Relaxed structures from a DFT study of these cases:
- the reaction Zr* + F* + Hhfac(g) → Zr(hfac)* + HF(g) at a top Zr atom (originally bonded to 6 F) on amorphous ZrF4
- the reaction Zr(hfac)* + 3 F* → Zr vacancy + ZrF3(hfac)(g) at a top Zr atom (originally bonded to 6 F) on amorphous ZrF4
- the reaction Zr* + 4 F* → Zr vacancy + ZrF4(g) at a top Zr atom (originally bonded to 6 F) on amorphous ZrF4
- the reaction Zr* + 4 F* + Hhfac(g) → Zr vacancy + ZrF3(hfac)(g) + HF(g) at a top Zr atom (originally bonded to 6 F) on amorphous ZrF4
- a top Zr atom (originally bonded to 6 F) carrying 1 hfac (the surface has 1 F fewer) on amorphous ZrF4

They can include metastable forms and reference structures, such as a clean host or a free molecule. Learned potentials proposed many of the starting structures, and made any amorphous part.

A slab (C5F89HO2Zr21), relaxed in r2SCAN+rVV10 with the first 29 atoms held:
118
Lattice="11.8 0 0 0 11.8 0 0 0 32.5" pbc="T T F"
F 5.17 3.667 6
F 0.532 4.225 6.299
F 5.885 0.834 6.603
F 3.021 1.759 6.646
F 0.841 9.251 6.901
F 9.832 0.775 7.142
Zr 4.769 2.257 7.186
F 8.232 7.753 7.41
F 10.081 3.403 7.685
F 5.358 6.38 7.696
F 0.776 6.566 7.722
Zr 11.765 4.638 8.037
F 10.121 5.927 7.964
F 6.467 2.883 8.49
F 3.026 7.664 8.563
Zr 1.106 8.451 8.568
F 0.235 2.608 8.72
F 3.941 3.478 8.74
F 10.767 8.273 8.673
F 2.725 10.107 8.707
Zr 10.246 1.605 8.767
F 4.37 0.72 8.857
F 1.751 4.505 8.991
F 11.655 0.06 9.06
Zr 8.93 7.241 9.077
F 4.989 9.115 9.229
Zr 4.928 7.051 9.395
F 8.822 0.213 9.552
F 8.221 5.291 9.582
F 6.932 7.449 9.738
F 8.903 2.829 9.79
F 8.548 9.283 9.789
Zr 4.132 10.899 9.964
F 11.181 4.888 10.094
F 5.756 5.192 10.093
F 3.403 5.924 10.11
F 0.655 9.705 10.097
F 6.305 10.945 10.058
Zr 7.026 3.528 10.335
F 0.815 7.114 10.264
Zr 3.125 3.929 10.569
F 2.246 11.669 10.56
F 10.872 1.412 10.848
F 2.162 2.317 10.817
F 5.011 3.02 10.887
F 9.998 7.068 10.876
F 7.056 1.682 11.027
Zr 8.114 10.831 11.092
Zr 0.289 11.556 11.107
F 10.289 10.6 11.155
F 3.549 9.542 11.401
F 1.459 4.769 11.531
F 4.927 7.461 11.468
F 4.488 0.258 11.61
Zr 11.652 6.082 11.818
F 7.609 4.123 12.173
F 3.914 4.695 12.325
F 8.903 0.376 12.393
F 2.486 7.263 12.367
F 8.328 9.26 12.366
F 10.043 5.031 12.486
F 6.604 11.092 12.516
F 0.78 10.24 12.555
F 0.737 1.016 12.666
F 11.643 7.892 12.751
F 8.119 6.683 13.072
Zr 3.943 8.295 13.13
F 6.069 8.362 13.429
F 5.067 2.503 13.632
Zr 5.223 0.445 13.701
F 0.459 5.539 13.652
F 4.467 10.242 13.658
F 3.159 0.678 13.853
F 9.135 2.675 13.88
F 2.647 3.053 13.866
F 10.557 10.899 13.973
Zr 8.389 4.783 14.106
F 6.175 4.93 14.074
F 7.149 1.099 14.189
F 4.303 6.637 14.249
F 2.328 8.975 14.249
Zr 4.184 4.42 14.404
Zr 7.922 8.381 14.382
Zr 9.178 0.643 14.521
F 9.976 8.464 14.527
Zr 0.191 9.337 14.484
F 8.199 10.514 14.622
Zr 1.403 1.527 14.689
F 11.113 1.327 14.917
F 1.149 11.26 14.859
F 10.18 5.053 14.988
F 0.622 3.406 15.161
F 2.502 5.233 15.159
F 0.628 7.44 15.231
F 8.118 6.546 15.382
F 5.159 0.111 15.537
F 7.851 3.912 15.694
F 6.772 8.702 15.842
Zr 0.365 5.409 15.894
F 4.594 3.656 16.063
F 11.578 9.699 16.275
F 8.867 0.741 16.357
F 2.201 1.506 16.377
O 10.767 6.672 16.929
O 11.195 4.029 17.24
F 9.107 8.653 17.216
F 1.466 5.694 17.4
C 9.849 6.468 17.769
C 10.25 4.121 18.065
C 9.09 7.734 18.194
F 10.61 1.798 18.386
C 9.513 5.263 18.362
F 7.819 7.469 18.501
F 8.603 2.554 18.713
C 9.906 2.831 18.83
H 8.698 5.21 19.067
F 9.68 8.273 19.267
F 10.176 3.001 20.135

A slab (C5F89HO2Zr21), relaxed in r2SCAN+rVV10 with the first 29 atoms held:
118
Lattice="11.8 0 0 0 11.8 0 0 0 32.5" pbc="T T F"
F 5.17 3.667 6
F 0.532 4.225 6.299
F 5.885 0.834 6.603
F 3.021 1.759 6.646
F 0.841 9.251 6.901
F 9.832 0.775 7.142
Zr 4.769 2.257 7.186
F 8.232 7.753 7.41
F 10.081 3.403 7.685
F 5.358 6.38 7.696
F 0.776 6.566 7.722
Zr 11.765 4.638 8.037
F 10.121 5.927 7.964
F 6.467 2.883 8.49
F 3.026 7.664 8.563
Zr 1.106 8.451 8.568
F 0.235 2.608 8.72
F 3.941 3.478 8.74
F 10.767 8.273 8.673
F 2.725 10.107 8.707
Zr 10.246 1.605 8.767
F 4.37 0.72 8.857
F 1.751 4.505 8.991
F 11.655 0.06 9.06
Zr 8.93 7.241 9.077
F 4.989 9.115 9.229
Zr 4.928 7.051 9.395
F 8.822 0.213 9.552
F 8.221 5.291 9.582
F 6.931 7.459 9.719
F 8.897 2.823 9.784
F 8.555 9.284 9.775
Zr 4.135 10.897 9.956
F 6.31 10.943 10.04
F 11.139 4.898 10.073
F 5.78 5.213 10.101
F 0.655 9.706 10.09
F 3.432 5.913 10.181
F 0.817 7.11 10.249
Zr 7.026 3.531 10.327
Zr 3.094 3.914 10.584
F 2.253 11.662 10.575
F 10.876 1.417 10.848
F 2.13 2.302 10.845
F 5.006 3.077 10.913
F 9.98 7.092 10.884
F 7.026 1.683 11.018
Zr 8.114 10.822 11.086
Zr 0.293 11.562 11.132
F 10.295 10.602 11.155
F 3.585 9.556 11.411
F 1.4 4.768 11.485
F 4.983 7.484 11.472
F 4.515 0.296 11.579
Zr 11.626 6.095 11.777
F 7.687 4.071 12.146
F 2.533 7.272 12.332
F 8.337 9.242 12.345
F 8.89 0.355 12.4
F 3.663 4.43 12.502
F 10.038 5.028 12.47
F 0.819 10.207 12.537
F 6.587 11.064 12.499
F 0.663 0.975 12.741
F 11.65 7.905 12.723
F 8.111 6.669 13.035
Zr 3.969 8.295 13.135
F 6.077 8.421 13.49
F 0.435 5.59 13.598
Zr 5.213 0.469 13.656
F 3.107 0.804 13.659
F 5.139 2.546 13.676
F 4.429 10.286 13.669
F 9.174 2.595 13.863
F 6.232 4.936 13.938
F 10.597 10.861 13.947
Zr 8.426 4.748 14.068
F 7.133 1.018 14.205
F 4.369 6.63 14.215
F 2.356 8.894 14.276
Zr 7.966 8.34 14.363
Zr 9.215 0.602 14.525
F 10 8.415 14.529
Zr 0.218 9.293 14.471
Zr 4.319 4.416 14.564
F 8.239 10.469 14.606
F 0.705 3.338 14.728
Zr 1.449 1.424 14.812
F 1.253 11.15 14.824
F 2.501 5.232 14.929
F 11.135 1.235 15.024
F 10.228 4.901 14.97
F 3.102 2.804 15.053
F 0.603 7.399 15.246
F 8.215 6.472 15.339
F 4.956 0.255 15.498
F 7.804 3.834 15.602
Zr 0.455 5.301 15.769
F 6.937 8.625 15.913
F 11.549 9.69 16.243
F 8.802 0.739 16.339
F 4.938 4.492 16.322
F 1.69 1.225 16.647
O 10.841 6.402 16.95
O 11.494 3.765 17.046
F 1.61 5.583 17.238
F 9.191 8.283 17.537
C 9.963 6.056 17.783
C 10.586 3.733 17.925
F 10.964 1.392 17.999
C 9.756 4.782 18.296
C 9.086 7.203 18.312
F 7.803 6.837 18.372
C 10.464 2.407 18.693
F 9.19 2.141 18.997
H 8.974 4.615 19.022
F 9.482 7.537 19.549
F 11.152 2.512 19.842

A slab (C5F89HO2Zr21), relaxed in r2SCAN+rVV10 with the first 29 atoms held:
118
Lattice="11.8 0 0 0 11.8 0 0 0 32.5" pbc="T T F"
F 5.17 3.667 6
F 0.532 4.225 6.299
F 5.885 0.834 6.603
F 3.021 1.759 6.646
F 0.841 9.251 6.901
F 9.832 0.775 7.142
Zr 4.769 2.257 7.186
F 8.232 7.753 7.41
F 10.081 3.403 7.685
F 5.358 6.38 7.696
F 0.776 6.566 7.722
Zr 11.765 4.638 8.037
F 10.121 5.927 7.964
F 6.467 2.883 8.49
F 3.026 7.664 8.563
Zr 1.106 8.451 8.568
F 0.235 2.608 8.72
F 3.941 3.478 8.74
F 10.767 8.273 8.673
F 2.725 10.107 8.707
Zr 10.246 1.605 8.767
F 4.37 0.72 8.857
F 1.751 4.505 8.991
F 11.655 0.06 9.06
Zr 8.93 7.241 9.077
F 4.989 9.115 9.229
Zr 4.928 7.051 9.395
F 8.822 0.213 9.552
F 8.221 5.291 9.582
F 6.931 7.45 9.739
F 8.903 2.829 9.787
F 8.549 9.284 9.778
Zr 4.128 10.899 9.965
F 11.185 4.896 10.1
F 5.758 5.194 10.099
F 3.405 5.925 10.112
F 0.65 9.701 10.095
F 6.301 10.949 10.051
Zr 7.029 3.528 10.341
F 0.822 7.115 10.253
Zr 3.127 3.928 10.571
F 2.238 11.67 10.555
F 10.862 1.407 10.845
F 2.167 2.317 10.827
F 5.014 3.021 10.889
F 10.001 7.058 10.874
F 7.054 1.679 11.022
Zr 8.107 10.828 11.089
Zr 0.279 11.55 11.101
F 10.283 10.588 11.155
F 3.544 9.538 11.4
F 1.461 4.768 11.529
F 4.929 7.466 11.477
F 4.48 0.257 11.612
Zr 11.673 6.103 11.812
F 7.656 4.108 12.176
F 3.914 4.693 12.326
F 2.454 7.274 12.332
F 8.284 9.234 12.343
F 8.889 0.366 12.39
F 10.089 5.047 12.538
F 0.812 10.241 12.543
F 6.588 11.076 12.509
F 0.71 1.011 12.659
F 11.617 7.927 12.724
F 8.118 6.667 13.05
Zr 3.917 8.276 13.132
F 6.021 8.296 13.519
F 5.093 2.494 13.626
F 0.528 5.613 13.645
F 4.458 10.219 13.649
Zr 5.221 0.426 13.702
F 3.163 0.667 13.861
F 9.181 2.648 13.889
F 2.694 3.032 13.862
F 10.552 10.89 13.916
F 6.177 4.949 14.04
Zr 8.435 4.782 14.114
F 7.145 1.09 14.18
F 4.195 6.588 14.253
F 2.316 8.945 14.261
Zr 4.219 4.38 14.405
Zr 7.926 8.357 14.371
Zr 9.174 0.629 14.529
F 9.958 8.469 14.537
Zr 0.175 9.361 14.461
F 8.193 10.498 14.586
Zr 1.378 1.532 14.661
F 0.494 3.367 14.833
F 1.161 11.247 14.852
F 11.107 1.233 15.008
F 10.245 5.008 15.053
F 0.515 7.49 15.22
F 2.49 5.08 15.275
F 8.17 6.514 15.356
F 5.165 0.077 15.535
F 7.823 3.877 15.643
Zr 0.422 5.362 15.853
F 6.887 8.68 15.905
F 4.687 3.651 16.061
F 11.521 9.737 16.256
F 8.822 0.691 16.358
F 2.15 1.617 16.361
O 10.81 6.446 17.057
F 0.317 4.084 17.239
O 1.706 6.374 17.254
F 9.115 8.658 17.51
F 3.531 8.327 17.892
C 10.914 7.244 18.027
C 1.508 7.183 18.2
C 9.568 7.831 18.471
F 8.671 6.864 18.645
C 0.283 7.647 18.659
C 2.809 7.694 18.83
F 3.533 6.674 19.294
H 0.241 8.35 19.474
F 9.668 8.532 19.602
F 2.589 8.548 19.833

A slab (C5F89HO2Zr21), relaxed in r2SCAN+rVV10 with the first 29 atoms held:
118
Lattice="11.8 0 0 0 11.8 0 0 0 32.5" pbc="T T F"
F 5.17 3.667 6
F 0.532 4.225 6.299
F 5.885 0.834 6.603
F 3.021 1.759 6.646
F 0.841 9.251 6.901
F 9.832 0.775 7.142
Zr 4.769 2.257 7.186
F 8.232 7.753 7.41
F 10.081 3.403 7.685
F 5.358 6.38 7.696
F 0.776 6.566 7.722
Zr 11.765 4.638 8.037
F 10.121 5.927 7.964
F 6.467 2.883 8.49
F 3.026 7.664 8.563
Zr 1.106 8.451 8.568
F 0.235 2.608 8.72
F 3.941 3.478 8.74
F 10.767 8.273 8.673
F 2.725 10.107 8.707
Zr 10.246 1.605 8.767
F 4.37 0.72 8.857
F 1.751 4.505 8.991
F 11.655 0.06 9.06
Zr 8.93 7.241 9.077
F 4.989 9.115 9.229
Zr 4.928 7.051 9.395
F 8.822 0.213 9.552
F 8.221 5.291 9.582
F 6.932 7.459 9.72
F 8.897 2.823 9.785
F 8.555 9.284 9.775
Zr 4.135 10.897 9.957
F 6.309 10.943 10.042
F 11.137 4.895 10.073
F 5.779 5.212 10.101
F 0.656 9.706 10.091
F 3.431 5.914 10.179
F 0.814 7.11 10.249
Zr 7.026 3.53 10.328
Zr 3.095 3.914 10.583
F 2.253 11.662 10.576
F 10.878 1.417 10.849
F 2.133 2.303 10.85
F 5.007 3.075 10.912
F 9.978 7.091 10.884
F 7.028 1.682 11.017
Zr 8.115 10.823 11.087
Zr 0.293 11.561 11.133
F 10.296 10.602 11.155
F 3.586 9.557 11.412
F 1.401 4.768 11.482
F 4.982 7.484 11.472
F 4.514 0.296 11.581
Zr 11.622 6.091 11.775
F 7.684 4.07 12.148
F 2.533 7.274 12.334
F 8.339 9.243 12.345
F 8.894 0.356 12.4
F 3.669 4.437 12.497
F 10.036 5.021 12.469
F 0.817 10.206 12.539
F 6.589 11.067 12.5
F 0.663 0.972 12.744
F 11.645 7.9 12.728
F 8.12 6.672 13.031
Zr 3.97 8.296 13.136
F 6.079 8.42 13.486
F 0.431 5.578 13.592
Zr 5.214 0.469 13.657
F 3.106 0.8 13.668
F 5.131 2.545 13.678
F 4.433 10.286 13.67
F 9.181 2.602 13.873
F 6.229 4.932 13.939
F 10.598 10.855 13.957
Zr 8.421 4.756 14.072
F 7.134 1.026 14.201
F 4.374 6.634 14.219
F 2.358 8.899 14.276
Zr 7.965 8.343 14.364
Zr 9.215 0.603 14.526
F 10 8.409 14.544
Zr 0.22 9.286 14.473
Zr 4.312 4.418 14.562
F 8.239 10.474 14.598
F 0.694 3.336 14.733
Zr 1.445 1.421 14.816
F 1.249 11.148 14.832
F 2.495 5.242 14.905
F 11.134 1.231 15.026
F 10.218 4.958 14.976
F 3.092 2.808 15.053
F 0.621 7.386 15.235
F 8.177 6.476 15.337
F 4.963 0.254 15.501
F 7.813 3.839 15.609
Zr 0.45 5.294 15.762
F 6.941 8.65 15.912
F 8.801 0.724 16.34
F 4.926 4.498 16.322
F 11.562 9.666 16.252
F 1.679 1.231 16.653
O 11.422 3.755 17.02
O 10.926 6.429 16.995
F 1.63 5.45 17.232
F 9.059 8.207 17.641
F 10.945 1.424 18.041
C 10.614 3.774 17.988
C 10.157 6.139 17.954
C 9.93 4.879 18.485
C 9.492 7.368 18.587
C 10.412 2.432 18.715
F 9.111 2.192 18.907
H 9.24 4.755 19.304
F 10.392 8.015 19.336
F 8.458 7.037 19.364
F 11.002 2.497 19.921
